Relaxed structures from a DFT study of Zr at the Σ9 (221)[1-10] symmetric tilt grain boundary in bcc Mo

They can include metastable forms and reference structures, such as a clean host or a free molecule. Learned potentials proposed many of the starting structures, and made any amorphous part.

A periodic cell (Mo143Zr), relaxed in r2SCAN with the first 21 atoms held:
144
Lattice="6.6838 6.6838 0 -6.6838 6.6838 0 0 0 25.7116" pbc="T T T"
Mo -2.228 5.874 0.525
Mo 2.228 5.874 0.525
Mo 0 12.558 0.525
Mo 0 4.36 0.55
Mo -2.228 11.044 0.55
Mo 2.228 11.044 0.55
Mo -2.228 2.847 0.97
Mo 2.228 2.847 0.97
Mo 0 9.531 0.97
Mo 0 1.44 1.784
Mo -2.228 8.124 1.784
Mo 2.228 8.124 1.784
Mo -2.228 5.255 23.908
Mo 2.228 5.255 23.908
Mo 0 11.939 23.908
Mo -4.456 6.87 24.622
Mo 0 6.87 24.622
Mo 4.456 6.87 24.622
Mo 0 1.664 24.924
Mo -2.228 8.348 24.924
Mo 2.228 8.348 24.924
Mo -4.456 6.618 2.277
Mo 0 6.618 2.277
Mo 4.455 6.618 2.276
Mo -2.228 5.055 2.837
Mo 2.228 5.055 2.836
Mo 0 11.739 2.837
Mo 0 3.608 3.246
Mo -2.227 10.292 3.246
Mo 2.228 10.292 3.247
Mo -4.456 8.813 3.801
Mo 0 8.814 3.801
Mo 4.456 8.814 3.802
Mo -0.002 0.662 4.362
Mo -2.227 7.346 4.363
Mo 2.227 7.346 4.363
Mo -4.456 5.845 4.871
Mo 0 5.845 4.871
Mo 4.456 5.844 4.87
Mo -2.229 4.354 5.388
Mo 2.228 4.356 5.384
Mo 0 11.038 5.388
Mo -0.001 2.872 5.913
Mo -2.227 9.556 5.913
Mo 2.228 9.557 5.915
Mo -4.457 8.076 6.435
Mo 0.003 8.076 6.437
Mo 4.452 8.076 6.437
Mo -2.227 6.585 6.966
Mo 2.228 6.587 6.968
Mo -0.001 13.269 6.966
Mo -4.455 5.103 7.497
Mo 0 5.103 7.49
Mo 4.457 5.103 7.491
Mo -2.23 3.613 8.012
Mo 2.228 3.614 7.999
Mo 0.002 10.297 8.011
Mo -0.005 2.137 8.527
Mo -2.223 8.822 8.527
Mo 2.228 8.825 8.545
Mo -4.456 7.33 9.051
Mo 0.004 7.331 9.064
Mo 4.453 7.331 9.065
Mo -2.224 5.847 9.578
Mo 2.228 5.845 9.58
Mo -0.004 12.53 9.578
Mo 0.009 4.366 10.125
Mo -2.238 11.05 10.126
Mo 2.228 11.07 10.134
Mo 2.227 2.888 10.628
Mo -2.237 2.897 10.668
Mo 0.008 9.581 10.668
Mo -0.001 1.463 11.039
Mo -2.225 8.146 11.039
Mo 2.229 8.132 11.071
Mo 0.001 6.528 11.712
Mo 4.455 6.529 11.712
Mo -4.455 6.573 11.688
Mo 2.228 5.034 12.064
Mo -2.163 5.09 12.081
Mo -0.065 11.776 12.081
Mo 0.014 0.788 13.377
Mo -2.142 2.236 13.398
Mo 2.228 2.305 13.403
Mo 2.227 7.399 13.396
Mo -2.243 7.472 13.378
Mo -0.087 8.918 13.397
Zr 2.226 10.491 13.424
Mo 0.022 3.795 13.846
Mo -2.253 10.48 13.846
Mo -2.172 5.216 14.672
Mo 2.227 5.177 14.668
Mo -0.059 11.9 14.671
Mo -4.456 6.711 15.137
Mo -0.006 6.709 15.142
Mo 4.461 6.708 15.142
Mo 0.012 1.601 15.712
Mo -2.243 8.284 15.712
Mo 2.227 8.274 15.696
Mo -2.239 3.047 16.106
Mo 2.227 3.043 16.133
Mo 0.01 9.731 16.105
Mo -4.457 4.537 16.656
Mo 0.01 4.529 16.686
Mo 4.444 4.529 16.686
Mo -2.227 6.004 17.233
Mo 2.226 6.014 17.228
Mo -0.004 12.688 17.233
Mo -4.457 7.508 17.745
Mo -0.007 7.509 17.741
Mo 4.46 7.509 17.74
Mo 2.226 9.002 18.25
Mo -0.005 2.317 18.256
Mo -2.226 9.001 18.256
Mo -2.228 3.803 18.779
Mo 2.227 3.802 18.796
Mo -0.002 10.487 18.779
Mo -4.457 5.287 19.297
Mo 0.002 5.29 19.305
Mo 4.451 5.29 19.305
Mo 0 0.098 19.841
Mo -2.229 6.782 19.84
Mo 2.227 6.786 19.838
Mo -4.456 8.267 20.359
Mo 0.001 8.268 20.36
Mo 4.455 8.268 20.36
Mo -0.004 3.08 20.88
Mo -2.226 9.764 20.88
Mo 2.227 9.765 20.874
Mo -2.231 4.557 21.39
Mo 2.227 4.557 21.396
Mo 0.001 11.241 21.391
Mo -4.457 6.059 21.941
Mo -0.001 6.06 21.941
Mo 4.455 6.06 21.941
Mo -0.001 0.854 22.449
Mo -2.229 7.538 22.449
Mo 2.227 7.539 22.448
Mo -2.23 2.337 23.018
Mo 2.227 2.337 23.017
Mo 0.001 9.021 23.018
Mo -0.003 3.823 23.498
Mo -2.228 10.507 23.498
Mo 2.227 10.508 23.497

A periodic cell (Mo143Zr), relaxed in r2SCAN with the first 21 atoms held:
144
Lattice="6.6838 6.6838 0 -6.6838 6.6838 0 0 0 25.7116" pbc="T T T"
Mo -2.228 5.874 0.525
Mo 2.228 5.874 0.525
Mo 0 12.558 0.525
Mo 0 4.36 0.55
Mo -2.228 11.044 0.55
Mo 2.228 11.044 0.55
Mo -2.228 2.847 0.97
Mo 2.228 2.847 0.97
Mo 0 9.531 0.97
Mo 0 1.44 1.784
Mo -2.228 8.124 1.784
Mo 2.228 8.124 1.784
Mo -2.228 5.255 23.908
Mo 2.228 5.255 23.908
Mo 0 11.939 23.908
Mo -4.456 6.87 24.622
Mo 0 6.87 24.622
Mo 4.456 6.87 24.622
Mo 0 1.664 24.924
Mo -2.228 8.348 24.924
Mo 2.228 8.348 24.924
Mo -4.455 6.603 2.273
Mo 0 6.605 2.275
Mo 4.457 6.604 2.275
Mo -2.229 5.035 2.833
Mo 2.228 5.035 2.833
Mo 0.001 11.719 2.833
Mo 2.228 10.273 3.25
Mo 0 3.589 3.25
Mo -2.227 10.274 3.25
Mo -4.455 8.786 3.8
Mo 0.001 8.787 3.803
Mo 4.456 8.787 3.803
Mo 0 0.631 4.365
Mo -2.229 7.314 4.364
Mo 2.228 7.315 4.363
Mo -4.455 5.81 4.875
Mo -0.001 5.808 4.869
Mo 4.457 5.808 4.869
Mo -2.228 4.317 5.384
Mo 2.228 4.316 5.385
Mo -0.001 11.001 5.385
Mo 0.004 2.827 5.914
Mo -2.23 9.511 5.914
Mo 2.228 9.517 5.916
Mo -4.456 8.027 6.441
Mo 0.001 8.031 6.436
Mo 4.454 8.031 6.437
Mo -2.226 6.53 6.974
Mo 2.229 6.53 6.965
Mo -0.001 13.213 6.974
Mo -4.454 5.048 7.491
Mo 0.003 5.05 7.49
Mo 4.456 5.05 7.49
Mo -2.217 3.553 8.005
Mo 2.229 3.554 8.009
Mo -0.009 10.236 8.005
Mo 0.005 2.076 8.517
Mo -2.231 8.76 8.518
Mo 2.229 8.77 8.529
Mo -4.456 7.261 9.069
Mo 0.005 7.257 9.071
Mo 4.452 7.257 9.071
Mo -2.24 5.779 9.594
Mo 2.229 5.791 9.586
Mo 0.013 12.463 9.594
Mo 0.031 4.294 10.136
Mo 2.229 10.934 10.131
Mo -2.257 10.977 10.136
Mo -2.222 2.796 10.606
Mo 2.228 2.814 10.637
Mo -0.005 9.48 10.606
Mo -0.013 1.394 11.018
Mo -2.213 8.077 11.018
Mo 2.231 8.076 11.053
Mo 0.008 6.468 11.779
Mo 4.451 6.468 11.779
Mo -2.088 4.91 12.064
Mo 2.23 5.009 12.073
Zr -4.455 6.373 12.056
Mo -0.136 11.593 12.062
Mo -0.05 0.892 13.371
Mo -2.234 2.347 13.43
Mo 2.229 7.489 13.39
Mo -2.177 7.575 13.371
Mo 0.005 9.031 13.43
Mo 2.228 2.414 13.457
Mo 0.011 3.882 13.859
Mo 2.228 10.516 13.891
Mo -2.242 10.566 13.858
Mo -2.257 5.301 14.62
Mo 0.026 11.985 14.619
Mo 2.227 5.282 14.661
Mo 0.003 6.774 15.146
Mo 4.452 6.774 15.147
Mo -4.456 6.817 15.176
Mo -0.003 1.665 15.708
Mo -2.228 8.349 15.709
Mo 2.227 8.356 15.696
Mo -2.225 3.116 16.113
Mo 2.227 3.121 16.128
Mo -0.005 9.8 16.113
Mo -4.457 4.597 16.678
Mo -0.009 4.597 16.674
Mo 4.462 4.597 16.673
Mo -2.227 6.062 17.229
Mo 2.226 6.066 17.24
Mo -0.004 12.745 17.228
Mo -4.457 7.565 17.741
Mo 0 7.565 17.742
Mo 4.454 7.565 17.742
Mo -0.002 2.37 18.259
Mo -2.229 9.054 18.259
Mo 2.226 9.054 18.251
Mo -2.23 3.853 18.786
Mo 2.227 3.854 18.784
Mo 0.001 10.537 18.786
Mo -4.458 5.333 19.304
Mo -0.004 5.333 19.307
Mo 4.456 5.333 19.307
Mo -0.002 0.14 19.84
Mo -2.228 6.824 19.84
Mo 2.227 6.825 19.841
Mo -4.457 8.303 20.367
Mo 0.001 8.304 20.362
Mo 4.455 8.304 20.362
Mo -0.001 3.112 20.88
Mo -2.229 9.796 20.879
Mo 2.227 9.795 20.879
Mo -2.23 4.585 21.395
Mo 2.227 4.586 21.394
Mo 0 11.268 21.394
Mo -4.457 6.082 21.942
Mo -0.001 6.082 21.941
Mo 4.455 6.082 21.942
Mo -0.002 0.873 22.453
Mo -2.228 7.557 22.453
Mo 2.227 7.557 22.452
Mo -2.229 2.351 23.016
Mo 2.227 2.352 23.017
Mo 0 9.035 23.016
Mo -0.001 3.833 23.498
Mo -2.229 10.517 23.498
Mo 2.226 10.517 23.5

A periodic cell (Mo143Zr), relaxed in r2SCAN with the first 21 atoms held:
144
Lattice="6.6838 6.6838 0 -6.6838 6.6838 0 0 0 25.7116" pbc="T T T"
Mo -2.228 5.874 0.525
Mo 2.228 5.874 0.525
Mo 0 12.558 0.525
Mo 0 4.36 0.55
Mo -2.228 11.044 0.55
Mo 2.228 11.044 0.55
Mo -2.228 2.847 0.97
Mo 2.228 2.847 0.97
Mo 0 9.531 0.97
Mo 0 1.44 1.784
Mo -2.228 8.124 1.784
Mo 2.228 8.124 1.784
Mo -2.228 5.255 23.908
Mo 2.228 5.255 23.908
Mo 0 11.939 23.908
Mo -4.456 6.87 24.622
Mo 0 6.87 24.622
Mo 4.456 6.87 24.622
Mo 0 1.664 24.924
Mo -2.228 8.348 24.924
Mo 2.228 8.348 24.924
Mo -4.456 6.616 2.274
Mo 0 6.615 2.277
Mo 4.456 6.616 2.274
Mo -2.228 5.052 2.836
Mo 2.228 5.052 2.836
Mo 0 11.736 2.837
Mo 0 3.604 3.246
Mo -2.227 10.289 3.246
Mo 2.229 10.289 3.246
Mo -4.456 8.809 3.801
Mo 0 8.809 3.8
Mo 4.457 8.809 3.801
Mo -0.001 0.657 4.361
Mo -2.23 7.34 4.362
Mo 2.229 7.34 4.362
Mo -4.455 5.839 4.871
Mo 0 5.839 4.869
Mo 4.456 5.839 4.871
Mo -2.228 4.347 5.385
Mo 2.228 4.347 5.385
Mo 0 11.034 5.384
Mo 0.001 2.865 5.914
Mo -2.228 9.55 5.911
Mo 2.229 9.551 5.911
Mo -4.458 8.068 6.434
Mo 0 8.069 6.429
Mo 4.457 8.067 6.435
Mo -2.227 6.577 6.966
Mo 2.228 6.577 6.966
Mo 0 13.261 6.97
Mo -4.455 5.096 7.49
Mo 0.001 5.094 7.49
Mo 4.457 5.096 7.49
Mo -2.228 3.602 8.006
Mo 2.229 3.602 8.006
Mo 0 10.29 8.004
Mo 0.001 2.126 8.528
Mo -2.233 8.814 8.521
Mo 2.233 8.814 8.522
Mo -4.455 7.314 9.069
Mo 0.001 7.322 9.055
Mo 4.456 7.314 9.069
Mo -2.234 5.835 9.579
Mo 2.234 5.834 9.579
Mo 0 12.522 9.58
Mo 0 4.351 10.121
Mo -2.236 11.047 10.146
Mo 2.237 11.048 10.146
Mo -2.218 2.883 10.645
Mo 2.219 2.882 10.645
Mo 0 9.568 10.609
Mo 0.001 1.436 11.042
Mo -2.23 8.145 11.036
Mo 2.233 8.146 11.037
Mo -4.453 6.499 11.745
Mo 4.455 6.498 11.745
Mo 0 6.583 11.669
Mo -2.179 5.083 12.065
Mo 2.181 5.083 12.064
Mo 0.001 11.705 12.068
Mo 0 0.777 13.372
Mo -2.215 2.307 13.382
Mo 2.213 2.307 13.382
Mo -2.278 7.523 13.37
Mo 2.279 7.522 13.371
Mo -0.001 9.043 13.352
Mo -0.003 3.77 13.791
Mo -2.238 10.53 13.811
Mo 2.233 10.529 13.811
Mo -2.335 5.172 14.637
Mo 2.331 5.172 14.637
Mo -0.002 11.907 14.659
Zr -0.001 6.662 14.967
Mo -4.473 6.736 15.151
Mo 4.472 6.737 15.152
Mo -0.002 1.61 15.689
Mo -2.256 8.299 15.706
Mo 2.254 8.3 15.706
Mo -2.242 3.046 16.121
Mo 2.24 3.046 16.121
Mo -0.001 9.739 16.103
Mo -4.478 4.539 16.69
Mo -0.001 4.497 16.687
Mo 4.475 4.538 16.691
Mo -2.22 6.01 17.227
Mo 2.215 6.011 17.226
Mo -0.002 12.703 17.238
Mo -4.466 7.516 17.748
Mo 4.463 7.516 17.748
Mo -0.001 7.524 17.759
Mo -0.002 2.337 18.245
Mo -2.228 9.01 18.255
Mo 2.225 9.009 18.255
Mo -2.238 3.809 18.787
Mo 2.235 3.808 18.788
Mo -0.001 10.498 18.79
Mo -4.458 5.294 19.307
Mo -0.002 5.295 19.31
Mo 4.454 5.295 19.307
Mo -0.001 0.102 19.85
Mo -2.235 6.785 19.842
Mo 2.233 6.785 19.842
Mo 0 8.27 20.349
Mo -4.459 8.275 20.358
Mo 4.458 8.275 20.358
Mo -0.001 3.088 20.877
Mo -2.227 9.766 20.879
Mo 2.224 9.766 20.88
Mo -2.229 4.561 21.393
Mo 2.227 4.561 21.393
Mo -0.001 11.241 21.393
Mo -4.456 6.061 21.946
Mo -0.001 6.065 21.938
Mo 4.454 6.061 21.946
Mo -2.228 7.542 22.446
Mo 2.225 7.542 22.446
Mo -0.001 0.858 22.451
Mo -2.229 2.338 23.019
Mo 2.227 2.339 23.019
Mo -0.001 9.022 23.026
Mo -0.001 3.826 23.498
Mo -2.23 10.509 23.498
Mo 2.227 10.509 23.498

A periodic cell (Mo143Zr), relaxed in r2SCAN with the first 21 atoms held:
144
Lattice="6.6838 6.6838 0 -6.6838 6.6838 0 0 0 25.7116" pbc="T T T"
Mo -2.228 5.874 0.525
Mo 2.228 5.874 0.525
Mo 0 12.558 0.525
Mo 0 4.36 0.55
Mo -2.228 11.044 0.55
Mo 2.228 11.044 0.55
Mo -2.228 2.847 0.97
Mo 2.228 2.847 0.97
Mo 0 9.531 0.97
Mo 0 1.44 1.784
Mo -2.228 8.124 1.784
Mo 2.228 8.124 1.784
Mo -2.228 5.255 23.908
Mo 2.228 5.255 23.908
Mo 0 11.939 23.908
Mo -4.456 6.87 24.622
Mo 0 6.87 24.622
Mo 4.456 6.87 24.622
Mo 0 1.664 24.924
Mo -2.228 8.348 24.924
Mo 2.228 8.348 24.924
Mo -4.456 6.61 2.273
Mo 0 6.611 2.272
Mo 4.456 6.611 2.273
Mo -2.228 5.045 2.835
Mo 2.228 5.045 2.835
Mo 0 11.728 2.835
Mo 0 3.599 3.246
Mo -2.228 10.281 3.245
Mo 2.229 10.281 3.245
Mo -4.456 8.8 3.801
Mo 0.001 8.798 3.8
Mo 4.457 8.8 3.801
Mo -0.001 0.647 4.359
Mo -2.229 7.328 4.36
Mo 2.228 7.329 4.36
Mo -4.456 5.826 4.87
Mo 0 5.825 4.87
Mo 4.457 5.827 4.869
Mo -2.228 4.333 5.383
Mo 2.228 4.333 5.383
Mo 0 11.019 5.377
Mo 0 2.85 5.914
Mo -2.227 9.534 5.912
Mo 2.229 9.534 5.913
Mo 0 8.049 6.429
Mo -4.458 8.051 6.431
Mo 4.458 8.051 6.431
Mo -2.229 6.557 6.965
Mo 2.231 6.558 6.965
Mo 0.001 13.241 6.969
Mo -4.455 5.074 7.488
Mo 0.002 5.075 7.49
Mo 4.458 5.075 7.489
Mo -2.227 3.582 8.01
Mo 2.229 3.581 8.009
Mo 0 10.262 8.007
Mo 0.001 2.109 8.525
Mo -2.237 8.786 8.519
Mo 2.239 8.785 8.519
Mo -4.458 7.292 9.068
Mo 0.001 7.282 9.054
Mo 4.46 7.292 9.069
Mo -2.237 5.81 9.577
Mo 2.239 5.81 9.577
Mo 0.001 12.509 9.575
Mo 0.001 4.342 10.146
Mo -2.234 11.017 10.151
Mo 2.237 11.018 10.151
Mo 0.001 9.542 10.55
Mo -2.233 2.851 10.637
Mo 2.234 2.852 10.637
Mo 0.002 1.433 11.04
Mo -2.222 8.087 11.036
Mo 2.226 8.087 11.037
Mo 0.001 6.476 11.728
Mo -4.474 6.485 11.753
Mo 4.478 6.486 11.753
Mo 0.002 11.733 12.035
Mo -2.216 5.018 12.068
Mo 2.221 5.019 12.068
Mo 0.001 0.826 13.376
Mo -2.21 2.338 13.414
Mo 2.209 2.338 13.414
Mo -2.324 7.448 13.378
Mo 2.325 7.448 13.378
Zr -0.001 9.007 13.364
Mo -0.001 3.843 13.832
Mo -2.309 10.576 13.867
Mo 2.307 10.575 13.867
Mo -0.002 11.937 14.64
Mo -2.22 5.237 14.66
Mo 2.216 5.236 14.661
Mo -0.001 6.739 15.156
Mo -4.477 6.754 15.155
Mo 4.475 6.755 15.154
Mo -0.002 1.642 15.702
Mo -2.232 8.31 15.698
Mo 2.23 8.31 15.698
Mo -2.225 3.083 16.123
Mo 2.223 3.083 16.123
Mo -0.001 9.783 16.153
Mo -4.456 4.565 16.678
Mo -0.001 4.575 16.676
Mo 4.454 4.566 16.678
Mo -2.238 6.037 17.241
Mo 2.234 6.037 17.241
Mo -0.002 12.728 17.232
Mo -4.46 7.54 17.748
Mo -0.001 7.537 17.745
Mo 4.457 7.54 17.748
Mo -0.002 2.345 18.26
Mo -2.235 9.028 18.258
Mo 2.232 9.028 18.258
Mo -2.229 3.832 18.788
Mo 2.226 3.832 18.787
Mo -0.001 10.51 18.779
Mo -4.461 5.312 19.307
Mo -0.002 5.315 19.307
Mo 4.457 5.312 19.307
Mo -0.001 0.121 19.843
Mo -2.229 6.807 19.843
Mo 2.227 6.807 19.843
Mo -4.456 8.287 20.366
Mo 0 8.288 20.363
Mo 4.456 8.287 20.366
Mo -0.001 3.098 20.88
Mo -2.228 9.782 20.878
Mo 2.226 9.781 20.878
Mo -2.23 4.572 21.396
Mo 2.228 4.573 21.396
Mo -0.001 11.257 21.398
Mo -4.456 6.072 21.942
Mo -0.001 6.072 21.942
Mo 4.455 6.072 21.942
Mo -0.001 0.866 22.454
Mo -2.229 7.549 22.453
Mo 2.227 7.549 22.453
Mo -2.229 2.345 23.018
Mo 2.228 2.345 23.018
Mo -0.001 9.029 23.018
Mo -0.001 3.829 23.5
Mo -2.229 10.512 23.501
Mo 2.227 10.512 23.501

A periodic cell (Mo143Zr), relaxed in r2SCAN with the first 21 atoms held:
144
Lattice="6.6838 6.6838 0 -6.6838 6.6838 0 0 0 25.7116" pbc="T T T"
Mo -2.228 5.874 0.525
Mo 2.228 5.874 0.525
Mo 0 12.558 0.525
Mo 0 4.36 0.55
Mo -2.228 11.044 0.55
Mo 2.228 11.044 0.55
Mo -2.228 2.847 0.97
Mo 2.228 2.847 0.97
Mo 0 9.531 0.97
Mo 0 1.44 1.784
Mo -2.228 8.124 1.784
Mo 2.228 8.124 1.784
Mo -2.228 5.255 23.908
Mo 2.228 5.255 23.908
Mo 0 11.939 23.908
Mo -4.456 6.87 24.622
Mo 0 6.87 24.622
Mo 4.456 6.87 24.622
Mo 0 1.664 24.924
Mo -2.228 8.348 24.924
Mo 2.228 8.348 24.924
Mo -4.455 6.606 2.268
Mo 0.001 6.609 2.274
Mo 4.456 6.607 2.268
Mo -2.229 5.04 2.836
Mo 2.228 5.04 2.836
Mo 0 11.723 2.839
Mo -2.226 10.277 3.249
Mo 2.226 10.277 3.249
Mo 0 3.595 3.25
Mo -4.459 8.793 3.807
Mo 0.001 8.79 3.816
Mo 4.46 8.793 3.807
Mo -0.001 0.635 4.359
Mo -2.235 7.32 4.358
Mo 2.234 7.32 4.358
Mo -4.457 5.816 4.874
Mo 0 5.817 4.87
Mo 4.458 5.816 4.874
Mo -2.238 4.324 5.381
Mo 2.237 4.324 5.381
Mo 0 11.014 5.384
Mo 0.001 2.85 5.93
Mo -2.23 9.524 5.917
Mo 2.231 9.524 5.917
Mo -4.463 8.041 6.435
Mo 4.462 8.041 6.435
Mo 0 8.053 6.405
Mo -2.233 6.538 6.979
Mo 2.233 6.538 6.978
Mo 0.001 13.233 6.972
Mo 0.001 5.019 7.465
Mo -4.463 5.068 7.489
Mo 4.466 5.068 7.489
Mo -2.236 3.559 8.022
Mo 2.236 3.56 8.022
Mo 0.001 10.258 8.022
Mo 0 2.084 8.538
Mo -2.266 8.799 8.525
Mo 2.267 8.798 8.526
Mo -4.464 7.273 9.085
Zr 0 7.254 9.148
Mo 4.465 7.272 9.085
Mo -2.275 5.765 9.618
Mo 2.276 5.764 9.617
Mo 0 12.49 9.595
Mo 0.001 4.286 10.195
Mo -2.229 11.013 10.169
Mo 2.23 11.011 10.168
Mo -2.218 2.814 10.645
Mo 2.219 2.815 10.644
Mo 0 9.548 10.691
Mo 0.001 1.401 11.057
Mo -2.248 8.11 11.051
Mo 2.25 8.109 11.052
Mo -4.464 6.48 11.809
Mo 4.466 6.48 11.808
Mo 0.001 6.352 12.019
Mo -2.251 4.966 12.085
Mo 2.254 4.966 12.085
Mo 0.001 11.701 12.078
Mo 0.001 0.831 13.398
Mo -2.226 2.336 13.428
Mo 2.225 2.337 13.428
Mo -2.222 7.519 13.374
Mo 2.225 7.518 13.375
Mo 0 9.038 13.444
Mo -0.001 3.859 13.838
Mo -2.221 10.535 13.824
Mo 2.219 10.535 13.824
Mo -2.222 5.274 14.637
Mo 2.22 5.274 14.637
Mo -0.001 11.951 14.65
Mo -4.453 6.769 15.143
Mo 4.453 6.768 15.143
Mo 0 6.774 15.157
Mo -0.001 1.648 15.71
Mo -2.232 8.336 15.697
Mo 2.23 8.335 15.697
Mo -2.228 3.102 16.108
Mo 2.227 3.102 16.108
Mo 0 9.784 16.115
Mo -4.454 4.581 16.668
Mo -0.001 4.58 16.675
Mo 4.452 4.581 16.668
Mo -2.229 6.051 17.229
Mo 2.226 6.051 17.23
Mo -0.001 12.734 17.232
Mo -4.455 7.551 17.739
Mo -0.001 7.554 17.74
Mo 4.453 7.551 17.739
Mo -0.001 2.358 18.253
Mo -2.23 9.043 18.254
Mo 2.227 9.043 18.254
Mo -2.229 3.841 18.782
Mo 2.227 3.841 18.782
Mo -0.001 10.526 18.782
Mo -4.457 5.324 19.302
Mo -0.002 5.323 19.304
Mo 4.454 5.324 19.303
Mo -0.001 0.131 19.838
Mo -2.229 6.814 19.837
Mo 2.227 6.814 19.838
Mo -4.456 8.296 20.361
Mo 0 8.296 20.361
Mo 4.456 8.295 20.36
Mo -0.001 3.105 20.877
Mo -2.229 9.788 20.876
Mo 2.227 9.788 20.876
Mo -2.229 4.579 21.392
Mo 2.227 4.579 21.392
Mo -0.001 11.263 21.391
Mo -4.457 6.076 21.94
Mo -0.001 6.077 21.941
Mo 4.455 6.077 21.94
Mo -0.001 0.868 22.451
Mo -2.229 7.553 22.451
Mo 2.227 7.553 22.451
Mo -2.229 2.348 23.014
Mo 2.227 2.348 23.013
Mo -0.001 9.033 23.013
Mo -0.001 3.831 23.497
Mo -2.229 10.515 23.496
Mo 2.227 10.515 23.496

A periodic cell (Mo143Zr), relaxed in r2SCAN with the first 21 atoms held:
144
Lattice="6.6838 6.6838 0 -6.6838 6.6838 0 0 0 25.7116" pbc="T T T"
Mo -2.228 5.874 0.525
Mo 2.228 5.874 0.525
Mo 0 12.558 0.525
Mo 0 4.36 0.55
Mo -2.228 11.044 0.55
Mo 2.228 11.044 0.55
Mo -2.228 2.847 0.97
Mo 2.228 2.847 0.97
Mo 0 9.531 0.97
Mo 0 1.44 1.784
Mo -2.228 8.124 1.784
Mo 2.228 8.124 1.784
Mo -2.228 5.255 23.908
Mo 2.228 5.255 23.908
Mo 0 11.939 23.908
Mo -4.456 6.87 24.622
Mo 0 6.87 24.622
Mo 4.456 6.87 24.622
Mo 0 1.664 24.924
Mo -2.228 8.348 24.924
Mo 2.228 8.348 24.924
Mo -4.456 6.61 2.273
Mo 0.001 6.61 2.274
Mo 4.456 6.61 2.273
Mo -2.228 5.045 2.835
Mo 2.228 5.045 2.835
Mo 0 11.728 2.835
Mo 0 3.598 3.247
Mo -2.228 10.282 3.247
Mo 2.229 10.282 3.246
Mo -4.455 8.799 3.801
Mo 0 8.799 3.801
Mo 4.457 8.799 3.801
Mo 0 0.644 4.362
Mo -2.229 7.328 4.362
Mo 2.228 7.328 4.362
Mo -4.455 5.826 4.871
Mo 0 5.826 4.87
Mo 4.456 5.826 4.87
Mo -2.228 4.333 5.384
Mo 2.228 4.333 5.384
Mo 0 11.017 5.383
Mo 0.001 2.849 5.912
Mo -2.228 9.533 5.913
Mo 2.23 9.533 5.912
Mo 0 8.05 6.432
Mo -4.456 8.05 6.433
Mo 4.456 8.05 6.433
Mo -2.227 6.557 6.969
Mo 2.229 6.557 6.969
Mo 0.001 13.242 6.969
Mo -4.454 5.075 7.489
Mo 0.002 5.075 7.49
Mo 4.457 5.075 7.489
Mo -2.227 3.581 8.007
Mo 2.228 3.581 8.007
Mo 0.001 10.265 8.004
Mo 0.001 2.106 8.521
Mo -2.229 8.789 8.52
Mo 2.231 8.789 8.52
Mo -4.455 7.289 9.069
Mo 0.001 7.288 9.069
Mo 4.457 7.289 9.069
Mo -2.231 5.813 9.582
Mo 2.232 5.813 9.582
Mo 0.001 12.498 9.578
Mo 0.001 4.332 10.146
Mo -2.228 11.016 10.145
Mo 2.23 11.016 10.145
Mo -2.227 2.849 10.627
Mo 2.228 2.85 10.627
Mo 0.001 9.527 10.608
Mo 0.002 1.424 11.029
Mo -2.23 8.105 11.036
Mo 2.235 8.105 11.036
Mo 0.001 6.477 11.748
Mo -4.463 6.488 11.767
Mo 4.465 6.488 11.766
Mo 0.002 11.692 12.041
Mo -2.228 5.02 12.057
Mo 2.232 5.02 12.057
Mo 0 9.008 13.331
Mo 0 0.829 13.366
Mo -2.228 2.327 13.392
Mo 2.227 2.326 13.392
Mo -2.217 7.502 13.364
Mo 2.219 7.501 13.364
Mo -0.002 3.844 13.813
Mo -2.234 10.541 13.802
Mo 2.23 10.541 13.803
Mo -2.222 5.237 14.624
Mo 2.218 5.237 14.624
Mo -0.002 11.989 14.595
Mo -0.001 6.725 15.127
Mo -4.443 6.774 15.131
Mo 4.441 6.774 15.132
Mo -0.002 1.646 15.693
Mo -2.285 8.285 15.689
Mo 2.282 8.286 15.688
Mo -2.222 3.088 16.107
Mo 2.219 3.088 16.107
Zr -0.001 9.768 16.077
Mo -4.415 4.595 16.672
Mo -0.001 4.56 16.661
Mo 4.412 4.595 16.671
Mo -2.239 6.028 17.226
Mo 2.234 6.028 17.226
Mo -0.002 12.737 17.221
Mo -4.47 7.546 17.75
Mo -0.001 7.505 17.76
Mo 4.467 7.546 17.75
Mo -0.002 2.354 18.254
Mo -2.241 9.024 18.254
Mo 2.237 9.025 18.254
Mo -2.222 3.833 18.786
Mo 2.219 3.833 18.786
Mo -0.001 10.525 18.815
Mo -4.457 5.315 19.306
Mo -0.002 5.322 19.296
Mo 4.453 5.315 19.306
Mo -0.001 0.127 19.845
Mo -2.238 6.804 19.845
Mo 2.235 6.804 19.845
Mo -4.459 8.288 20.363
Mo 0 8.286 20.364
Mo 4.459 8.288 20.363
Mo -0.001 3.097 20.883
Mo -2.237 9.78 20.882
Mo 2.234 9.78 20.882
Mo -2.226 4.573 21.391
Mo 2.224 4.573 21.391
Mo -0.001 11.255 21.384
Mo -4.458 6.071 21.942
Mo -0.001 6.073 21.941
Mo 4.456 6.071 21.942
Mo -0.001 0.865 22.45
Mo -2.23 7.549 22.451
Mo 2.228 7.549 22.451
Mo -2.229 2.344 23.022
Mo 2.227 2.344 23.023
Mo -0.001 9.028 23.015
Mo -0.002 3.829 23.499
Mo -2.228 10.513 23.495
Mo 2.225 10.513 23.495
